Relaxed surfaces of La2Sr29O32 (I4/mmm)

Miller indices refer to the conventional cell with roughly a = 10.3 Å, c = 20.6 Å. A slab's termination, or an adsorbate's site, needn't be the most stable one. Unless it was free, the lattice is the bulk crystal's, which may come from another functional.

A (001) slab (2 La, 32 O and 29 Sr atoms), relaxed in r2SCAN with the first 32 atoms held:
63
Lattice="10.3286 0 0 0 10.3286 0 0 0 23.4399" pbc="T T F"
O 5.164 0 10.337
O 0 5.164 10.337
O 5.164 5.164 10.341
Sr 2.494 0 10.379
Sr 7.834 0 10.379
Sr 0 2.494 10.379
O 2.576 2.576 10.389
Sr 5.164 2.577 10.402
O 7.753 2.576 10.389
Sr 2.577 5.164 10.402
Sr 7.752 5.164 10.402
Sr 0 7.834 10.379
O 2.576 7.753 10.389
Sr 5.164 7.752 10.402
O 7.753 7.753 10.389
O 0 0 10.642
Sr 5.164 5.164 12.917
Sr 0 0 13.04
O 2.601 0 12.999
Sr 5.164 0 12.979
O 7.728 0 12.999
O 0 2.601 12.999
Sr 2.582 2.582 12.979
O 5.164 2.564 12.958
Sr 7.746 2.582 12.979
Sr 0 5.164 12.979
O 2.564 5.164 12.958
O 7.765 5.164 12.958
O 0 7.728 12.999
Sr 2.582 7.746 12.979
Sr 7.746 7.746 12.979
O 5.164 7.765 12.958
La 5.164 0 7.874
Sr 2.482 2.482 7.853
O 5.164 2.524 7.898
Sr 7.847 2.482 7.853
La 0 5.164 7.874
O 2.524 5.164 7.898
Sr 5.164 5.164 7.85
O 7.805 5.164 7.898
Sr 2.482 7.847 7.853
O 5.164 7.805 7.898
Sr 7.847 7.847 7.853
O 2.881 0 7.953
O 7.448 0 7.953
O 0 2.881 7.953
O 0 7.448 7.953
O 5.164 5.164 15.406
O 0 0 15.539
Sr 2.587 0 15.53
O 5.164 0 15.462
Sr 7.741 0 15.53
Sr 0 2.587 15.53
O 2.59 2.59 15.461
Sr 5.164 2.585 15.502
O 7.739 2.59 15.461
O 0 5.164 15.462
Sr 2.585 5.164 15.502
Sr 7.744 5.164 15.502
Sr 0 7.741 15.53
O 2.59 7.739 15.461
Sr 5.164 7.744 15.502
O 7.739 7.739 15.461

A (001) slab (2 La, 32 O and 29 Sr atoms), relaxed in r2SCAN:
63
Lattice="10.3286 0 0 0 10.3286 0 0 0 25.9571" pbc="T T F"
Sr 0 0 7.725
Sr 5.164 0 7.948
O 7.458 0.465 7.876
O 10.098 2.335 7.944
Sr 7.963 2.691 7.857
Sr 2.366 7.637 7.857
O 0.23 7.994 7.944
O 2.87 9.863 7.876
O 5.164 5.164 10.067
Sr 0.141 2.653 10.244
Sr 10.188 7.676 10.244
Sr 2.541 0.034 10.285
O 7.676 2.718 10.301
O 2.652 7.611 10.301
Sr 7.787 10.294 10.285
O 0 0 10.38
O 5.164 0 10.366
Sr 2.655 5.095 10.537
Sr 7.674 5.234 10.537
O 2.671 2.594 10.607
Sr 5.135 2.778 10.592
O 0 5.164 10.609
Sr 5.194 7.55 10.592
O 7.657 7.735 10.607
Sr 7.791 2.573 12.903
Sr 2.538 7.756 12.903
Sr 0 0 12.979
O 2.667 0 12.979
La 5.164 0 12.979
O 7.661 0 12.979
O 5.164 2.34 12.979
O 0 2.599 12.979
La 0 5.164 12.979
O 2.398 5.164 12.979
O 7.931 5.164 12.979
O 0 7.73 12.979
O 5.164 7.988 12.979
Sr 2.538 2.573 13.054
Sr 7.791 7.756 13.054
O 7.657 2.594 15.35
O 0 5.164 15.348
O 2.671 7.735 15.35
Sr 5.194 2.778 15.365
Sr 7.674 5.095 15.421
Sr 2.655 5.234 15.421
Sr 5.135 7.55 15.365
O 0 0 15.577
O 5.164 0 15.592
Sr 7.787 0.034 15.672
O 2.652 2.718 15.656
Sr 10.188 2.653 15.713
O 7.676 7.611 15.656
Sr 0.141 7.676 15.713
Sr 2.541 10.294 15.672
O 5.164 5.164 15.89
Sr 5.164 0 18.009
O 0.23 2.335 18.013
O 10.098 7.994 18.013
O 2.87 0.465 18.081
Sr 2.366 2.691 18.1
Sr 7.963 7.637 18.1
O 7.458 9.863 18.081
Sr 0 0 18.232

A (101) slab (4 La, 64 O and 58 Sr atoms), relaxed in r2SCAN with the first 63 atoms held:
126
Lattice="10.3286 0 0 -5.1643 11.5375 0 0 0 33.035" pbc="T T F"
O 5.164 3.447 12.42
Sr 2.582 3.457 12.446
Sr 7.746 3.457 12.446
O -2.636 9.226 12.446
Sr 0 9.226 12.446
O 2.636 9.226 12.446
La 5.164 9.226 12.446
O 0 3.467 12.471
Sr 0 5.759 13.604
O 2.589 5.77 13.61
O 7.74 5.77 13.61
Sr -2.587 11.535 13.601
O 0 11.48 13.574
Sr 2.587 11.535 13.601
O 5.164 11.477 13.572
Sr 5.164 5.742 13.688
O 5.164 8.181 14.533
Sr 5.164 2.246 14.727
O 2.564 2.283 14.746
O 7.765 2.283 14.746
Sr 0 2.301 14.755
Sr -2.655 8.038 14.819
O 0 8.046 14.803
Sr 2.655 8.038 14.819
O 5.164 4.391 15.801
Sr 2.67 4.626 15.918
Sr 7.658 4.626 15.918
O 0 4.663 15.937
O -2.589 10.365 15.91
Sr 0 10.377 15.915
O 2.589 10.365 15.91
Sr 5.164 10.319 15.979
Sr 2.582 1.146 17.064
O 5.164 1.119 17.071
Sr 7.746 1.146 17.064
O 0 1.172 17.056
O -2.334 6.914 17.064
La 0 6.914 17.064
O 2.334 6.914 17.064
Sr 5.164 3.509 18.149
Sr 0 3.452 18.212
O 2.589 3.464 18.217
O 7.74 3.464 18.217
Sr -2.67 9.203 18.209
O 0 9.165 18.19
Sr 2.67 9.203 18.209
O 5.164 9.438 18.327
O 0 5.783 19.324
Sr 2.655 5.791 19.308
Sr 7.674 5.791 19.308
Sr 0 0.045 19.4
O 2.601 0.008 19.382
O 7.728 0.008 19.382
Sr 0 11.527 19.373
O 5.164 5.647 19.594
Sr 5.164 8.086 20.44
Sr 2.587 2.294 20.526
Sr 7.741 2.294 20.526
O -2.589 8.059 20.517
Sr 0 8.07 20.524
O 2.589 8.059 20.517
O 0 2.348 20.553
O 5.164 2.352 20.555
La 5.164 0.283 7.838
Sr -2.574 5.966 7.906
Sr 2.574 5.966 7.906
O 0 5.998 8.009
O 5.164 5.981 8.009
O 2.973 0.17 8.068
O 7.356 0.17 8.068
Sr 2.368 2.237 9.003
O 5.164 2.223 9.029
Sr 7.96 2.237 9.003
Sr 5.164 8.137 8.963
O -2.586 7.991 9.11
O 2.586 7.991 9.11
Sr 0 8.087 9.076
O 0 2.424 9.295
Sr 5.164 4.55 9.967
O 2.599 4.656 10.018
O 7.729 4.656 10.018
Sr -2.637 10.374 9.964
O 0 10.445 10.014
Sr 2.637 10.374 9.964
Sr 0 4.654 10.062
O 5.164 10.247 10.358
Sr 0 1.125 11.26
Sr 5.164 1.149 11.267
O 2.574 1.175 11.339
O 7.754 1.175 11.339
Sr -2.604 6.898 11.306
Sr 2.604 6.898 11.306
O 0 6.99 11.374
O 5.164 7.01 11.373
Sr 0 4.629 21.604
Sr -2.591 10.375 21.614
Sr 2.591 10.375 21.614
O 2.659 4.569 21.705
La 5.164 4.593 21.654
O 7.669 4.569 21.705
O 0 10.348 21.693
O 5.164 10.342 21.711
O 2.585 1.105 22.997
Sr 5.164 1.127 22.98
O 7.744 1.105 22.997
Sr 0 1.16 22.959
O 5.164 6.779 22.98
Sr -2.577 6.948 22.96
O 0 6.859 22.972
Sr 2.577 6.948 22.96
O 5.164 3.553 23.849
Sr 2.547 3.465 23.93
Sr 7.781 3.465 23.93
O 0 3.559 23.859
Sr 0 9.246 23.891
Sr 5.164 9.238 23.875
O -2.584 9.291 23.867
O 2.584 9.291 23.867
O 2.59 5.571 25
O 7.738 5.571 25
O 0 11.333 25.003
O 5.164 11.323 24.987
Sr 0 5.578 25.071
Sr 5.164 5.56 25.116
Sr -2.593 11.304 25.074
Sr 2.593 11.304 25.074

A (105) slab (6 La, 96 O and 87 Sr atoms), relaxed in r2SCAN with the first 78 atoms held:
189
Lattice="10.3286 0 0 -5.1643 27.8064 0 0 0 26.741" pbc="T T F"
Sr 2.494 6.707 11.217
Sr 7.834 6.707 11.217
Sr 0 20.513 11.213
O -2.576 20.593 11.192
O 2.576 20.593 11.192
Sr 5.164 20.598 11.203
O 5.164 6.722 11.256
La 0 12.452 11.678
O 2.528 12.452 11.678
Sr 5.164 12.452 11.678
O 7.801 12.452 11.678
O 0 26.345 11.703
Sr -2.582 26.355 11.678
Sr 2.582 26.355 11.678
O 5.164 26.365 11.652
Sr 0 4.39 12.143
Sr -2.494 18.197 12.138
Sr 2.494 18.197 12.138
O 5.164 18.181 12.099
O 2.576 4.311 12.164
Sr 5.164 4.305 12.152
O 7.753 4.311 12.164
O 0 18.294 12.382
O 0 10.284 12.544
O -2.564 23.95 12.617
O 2.564 23.95 12.617
Sr 5.164 23.934 12.578
Sr 0 23.957 12.636
Sr 2.51 9.987 12.663
O 5.164 10.004 12.656
Sr 7.819 9.987 12.663
Sr 2.577 1.902 13.112
Sr 7.752 1.902 13.112
O -2.576 15.809 13.103
O 2.576 15.809 13.103
Sr 5.164 15.812 13.116
Sr 0 15.881 13.064
O 0 1.926 13.173
O 5.164 1.925 13.169
O 2.83 7.656 13.594
La 5.164 7.656 13.594
O 7.499 7.656 13.594
O 5.164 21.535 13.582
Sr -2.582 21.559 13.594
O 0 21.584 13.606
Sr 2.582 21.559 13.594
O 0 13.386 14.015
O 5.164 13.387 14.019
Sr 2.577 13.41 14.076
Sr 7.752 13.41 14.076
Sr 5.164 27.238 14.124
O -2.589 27.31 14.085
Sr 0 27.306 14.072
O 2.589 27.31 14.085
Sr 2.51 5.326 14.525
O 5.164 5.308 14.532
Sr 7.819 5.326 14.525
O 0 5.028 14.644
O -2.601 19.169 14.571
Sr 0 19.184 14.61
O 2.601 19.169 14.571
Sr 5.164 19.161 14.552
O 5.164 24.824 14.806
Sr 0 10.922 15.045
O 2.576 11.001 15.024
Sr 5.164 11.007 15.036
O 7.753 11.001 15.024
Sr -2.67 24.922 15.05
Sr 2.67 24.922 15.05
O 0 24.937 15.089
La 0 2.86 15.51
O 2.528 2.86 15.51
Sr 5.164 2.86 15.51
O 7.801 2.86 15.51
Sr -2.582 16.764 15.51
O 0 16.754 15.536
Sr 2.582 16.764 15.51
O 5.164 16.773 15.485
La 0 21.917 7.842
O 0 7.906 7.929
Sr 2.579 7.884 7.888
Sr 7.749 7.884 7.888
Sr 5.164 21.72 7.864
O -2.441 21.772 7.945
O 2.441 21.772 7.945
O 5.164 7.903 7.987
Sr 5.164 13.706 8.369
Sr 0 13.791 8.367
Sr -2.59 27.609 8.367
Sr 2.59 27.609 8.367
O 5.164 27.586 8.446
O 2.586 13.707 8.453
O 7.743 13.707 8.453
O 0 27.601 8.454
Sr 0 5.632 8.741
O 0 19.974 8.744
O 2.607 5.723 8.876
Sr 5.164 5.687 8.881
O 7.721 5.723 8.876
Sr -2.451 19.504 8.877
Sr 2.451 19.504 8.877
O 5.164 19.598 8.856
Sr 2.581 11.517 9.352
Sr 7.747 11.517 9.352
O 0 11.618 9.424
O 5.164 11.582 9.397
Sr 5.164 25.426 9.358
O -2.577 25.453 9.379
Sr 0 25.462 9.388
O 2.577 25.453 9.379
Sr 2.567 3.43 9.835
Sr 7.762 3.43 9.835
La 5.164 17.319 9.839
O 0 3.388 9.886
O 5.164 3.413 9.898
O -2.889 17.349 9.891
O 2.889 17.349 9.891
O 0 22.935 9.92
O 5.164 22.893 9.953
Sr 0 9.019 10.119
O 2.574 9.052 10.074
Sr 5.164 9.107 10.096
O 7.755 9.052 10.074
Sr -2.601 22.999 10.115
Sr 2.601 22.999 10.115
O 2.587 0.965 10.538
O 7.742 0.965 10.538
O 5.164 14.924 10.521
Sr -2.493 14.985 10.542
Sr 2.493 14.985 10.542
Sr 0 1.002 10.594
Sr 5.164 1.024 10.58
O 0 14.619 10.651
O 0 6.584 10.919
O 5.164 8.571 16.095
O -2.593 22.517 16.14
O 2.593 22.517 16.14
Sr 5.164 22.515 16.098
Sr 2.511 8.569 16.162
Sr 7.818 8.569 16.162
Sr 0 22.468 16.206
O 0 0.739 16.536
O 0 8.667 16.471
O 5.164 0.518 16.635
O -2.587 14.417 16.617
Sr 0 14.376 16.615
O 2.587 14.417 16.617
Sr 5.164 14.368 16.621
Sr 2.508 0.371 16.655
Sr 7.821 0.371 16.655
O 2.582 6.144 16.812
O 7.747 6.144 16.812
Sr 0 6.217 16.828
O 5.164 20.024 16.788
Sr 5.164 6.152 16.893
Sr -2.616 20.095 16.912
O 0 20.08 16.893
Sr 2.616 20.095 16.912
O 0 11.92 17.301
O 5.164 11.906 17.291
Sr 2.576 11.962 17.336
Sr 7.753 11.962 17.336
O -2.324 25.832 17.271
O 2.324 25.832 17.271
La 0 25.8 17.373
O 0 3.795 17.765
O 5.164 3.836 17.806
O -2.587 17.733 17.82
O 2.587 17.733 17.82
Sr 5.164 17.801 17.848
Sr 2.579 3.881 17.864
Sr 7.75 3.881 17.864
Sr 0 17.81 17.867
O 2.631 9.809 18.283
Sr 5.164 9.784 18.338
O 7.698 9.809 18.283
O 5.164 23.38 18.328
Sr -2.862 23.811 18.346
O 0 23.777 18.281
Sr 2.862 23.811 18.346
Sr 0 9.848 18.479
O 2.578 1.667 18.738
O 7.75 1.667 18.738
O 0 15.57 18.735
O 5.164 15.568 18.723
Sr 0 1.566 18.822
Sr 5.164 1.661 18.805
Sr -2.58 15.586 18.822
Sr 2.58 15.586 18.822
